Relaxed surfaces of AlIn4Rh5 (C2/m)

Miller indices refer to the conventional cell with roughly a = 13.4 Å, b = 4.5 Å, c = 5.5 Å, beta = 105.8°. A slab's termination, or an adsorbate's site, needn't be the most stable one. Unless it was free, the lattice is the bulk crystal's, which may come from another functional.

A (31-2) slab (4 Al, 16 In and 20 Rh atoms), relaxed in RPBE:
40
Lattice="7.8077 0 0 2.8775 9.2959 0 0 0 21.4028" pbc="T T F"
In 1.332 1.819 7.044
In 6.594 3.667 7.029
In 9.294 7.355 6.99
In 6.749 9.26 7.056
Rh 3.957 2.856 7.393
Rh 1.523 4.634 7.371
Rh 6.555 6.419 7.374
Rh 6.58 0.821 7.457
Al 4.047 5.545 7.457
Rh 4.055 8.296 7.475
Rh 2.496 0.859 9.547
In 5.205 1.792 9.545
In 7.942 5.506 9.533
Rh 2.761 6.529 9.532
Rh 8.108 8.314 9.537
Rh 7.807 2.702 9.637
In 2.655 3.662 9.616
Rh 5.34 4.568 9.602
In 5.417 7.39 9.6
Al 10.645 9.255 9.562
Rh 6.537 0.895 11.765
Al 6.577 3.638 11.841
In 3.997 5.503 11.802
Rh 4.074 8.324 11.8
In 6.759 9.231 11.787
In 1.332 1.805 11.858
Rh 4.04 2.737 11.856
Rh 9.113 4.579 11.866
Rh 6.653 6.364 11.871
In 9.279 7.386 11.87
Rh 7.764 2.775 13.945
Rh 5.359 4.597 13.928
Al 5.367 7.347 13.945
Rh 2.579 0.74 14.009
Rh 2.859 6.473 14.029
Rh 7.891 8.259 14.032
In 2.665 3.633 14.347
In 5.205 1.778 14.359
In 7.927 5.538 14.413
In 10.627 9.226 14.373

A (31-2) slab with O added as an adsorbate (4 Al, 16 In, 1 O and 20 Rh atoms), relaxed in RPBE with the first 20 atoms held:
41
Lattice="7.8077 0 0 2.8775 9.2959 0 0 0 21.4028" pbc="T T F"
In 9.294 7.355 5.74
In 1.332 1.819 5.794
In 6.594 3.667 5.779
In 6.749 9.26 5.806
Rh 3.957 2.856 6.143
Rh 1.523 4.634 6.121
Rh 6.555 6.419 6.124
Rh 6.58 0.821 6.207
Al 4.047 5.545 6.207
Rh 4.055 8.296 6.225
Rh 2.496 0.859 8.297
In 5.205 1.792 8.295
In 7.942 5.506 8.283
Rh 2.761 6.529 8.282
Rh 8.108 8.314 8.287
Al 10.645 9.255 8.312
Rh 7.807 2.702 8.387
In 2.655 3.662 8.366
Rh 5.34 4.568 8.352
In 5.417 7.39 8.35
Rh 6.532 0.855 10.499
In 3.981 5.485 10.55
In 6.763 9.214 10.537
In 1.306 1.78 10.588
Rh 4.052 2.715 10.616
Al 6.54 3.633 10.586
Rh 9.075 4.561 10.622
In 9.281 7.346 10.613
Rh 4.087 8.281 10.593
Rh 6.603 6.341 10.669
Rh 2.537 0.729 12.743
Rh 7.66 2.719 12.673
Rh 5.166 4.505 12.759
Rh 2.754 6.239 12.831
Al 5.484 7.495 12.8
Rh 7.947 8.22 12.771
In 5.147 1.711 13.135
In 2.516 3.478 13.097
In 7.844 5.467 13.129
In 10.609 9.155 13.085
O 4.644 6.288 13.823

A (31-2) slab with O added as an adsorbate (4 Al, 16 In, 1 O and 20 Rh atoms), relaxed in RPBE with the first 20 atoms held:
41
Lattice="7.8077 0 0 2.8775 9.2959 0 0 0 21.4028" pbc="T T F"
In 9.294 7.355 5.74
In 1.332 1.819 5.794
In 6.594 3.667 5.779
In 6.749 9.26 5.806
Rh 3.957 2.856 6.143
Rh 1.523 4.634 6.121
Rh 6.555 6.419 6.124
Rh 6.58 0.821 6.207
Al 4.047 5.545 6.207
Rh 4.055 8.296 6.225
Rh 2.496 0.859 8.297
In 5.205 1.792 8.295
In 7.942 5.506 8.283
Rh 2.761 6.529 8.282
Rh 8.108 8.314 8.287
Al 10.645 9.255 8.312
Rh 7.807 2.702 8.387
In 2.655 3.662 8.366
Rh 5.34 4.568 8.352
In 5.417 7.39 8.35
Rh 6.544 0.893 10.507
In 6.759 9.213 10.534
In 1.327 1.783 10.603
Rh 4.041 2.725 10.612
Al 6.559 3.632 10.587
Rh 9.097 4.563 10.618
In 3.985 5.496 10.553
In 9.274 7.376 10.589
Rh 4.1 8.285 10.616
Rh 6.628 6.338 10.652
Rh 7.759 2.797 12.685
Rh 5.235 4.496 12.682
Rh 8.022 8.36 12.749
Rh 2.585 0.721 12.763
Rh 2.751 6.416 12.755
Al 5.462 7.426 12.829
In 5.206 1.782 13.113
In 2.615 3.578 13.081
In 10.66 9.222 13.123
In 7.92 5.585 13.18
O 5.866 6.093 13.972

A (31-2) slab with CO added as an adsorbate (4 Al, 1 C, 16 In, 1 O and 20 Rh atoms), relaxed in RPBE with the first 20 atoms held:
42
Lattice="7.8077 0 0 2.8775 9.2959 0 0 0 21.4028" pbc="T T F"
In 9.294 7.355 5.74
In 1.332 1.819 5.794
In 6.594 3.667 5.779
In 6.749 9.26 5.806
Rh 3.957 2.856 6.143
Rh 1.523 4.634 6.121
Rh 6.555 6.419 6.124
Rh 6.58 0.821 6.207
Al 4.047 5.545 6.207
Rh 4.055 8.296 6.225
Rh 2.496 0.859 8.297
In 5.205 1.792 8.295
In 7.942 5.506 8.283
Rh 2.761 6.529 8.282
Rh 8.108 8.314 8.287
Al 10.645 9.255 8.312
Rh 7.807 2.702 8.387
In 2.655 3.662 8.366
Rh 5.34 4.568 8.352
In 5.417 7.39 8.35
Rh 6.538 0.882 10.513
In 6.766 9.233 10.534
In 1.329 1.799 10.591
Rh 4.042 2.745 10.6
Al 6.57 3.637 10.587
Rh 9.137 4.602 10.629
In 3.995 5.505 10.569
Rh 6.649 6.362 10.619
In 9.281 7.378 10.631
Rh 4.065 8.29 10.579
Rh 2.587 0.749 12.743
Rh 7.763 2.773 12.682
Rh 5.338 4.575 12.68
Al 5.413 7.388 12.683
Rh 7.908 8.244 12.781
Rh 2.915 6.479 13.037
In 5.205 1.771 13.124
In 2.64 3.576 13.064
In 10.641 9.276 13.103
In 7.893 5.509 13.153
C 3.126 6.412 14.882
O 3.266 6.382 16.036

A (31-2) slab with CO added as an adsorbate (4 Al, 1 C, 16 In, 1 O and 20 Rh atoms), relaxed in RPBE with the first 20 atoms held:
42
Lattice="7.8077 0 0 2.8775 9.2959 0 0 0 21.4028" pbc="T T F"
In 9.294 7.355 5.74
In 1.332 1.819 5.794
In 6.594 3.667 5.779
In 6.749 9.26 5.806
Rh 3.957 2.856 6.143
Rh 1.523 4.634 6.121
Rh 6.555 6.419 6.124
Rh 6.58 0.821 6.207
Al 4.047 5.545 6.207
Rh 4.055 8.296 6.225
Rh 2.496 0.859 8.297
In 5.205 1.792 8.295
In 7.942 5.506 8.283
Rh 2.761 6.529 8.282
Rh 8.108 8.314 8.287
Al 10.645 9.255 8.312
Rh 7.807 2.702 8.387
In 2.655 3.662 8.366
Rh 5.34 4.568 8.352
In 5.417 7.39 8.35
Rh 6.542 0.893 10.512
In 3.983 5.499 10.542
In 1.349 1.796 10.621
Rh 4.03 2.726 10.594
Al 6.6 3.647 10.58
Rh 9.116 4.581 10.616
Rh 6.665 6.384 10.617
In 9.273 7.401 10.627
Rh 4.08 8.335 10.555
In 6.763 9.232 10.564
Al 5.294 7.253 12.639
Rh 7.832 2.781 12.702
Rh 5.372 4.616 12.651
Rh 2.805 6.482 12.773
Rh 2.663 0.648 12.92
Rh 7.809 8.315 12.941
In 5.29 1.876 13.027
In 2.691 3.648 13.129
In 7.922 5.54 13.195
In 10.636 9.226 13.19
C 6.588 9.02 14.406
O 6.509 8.939 15.587
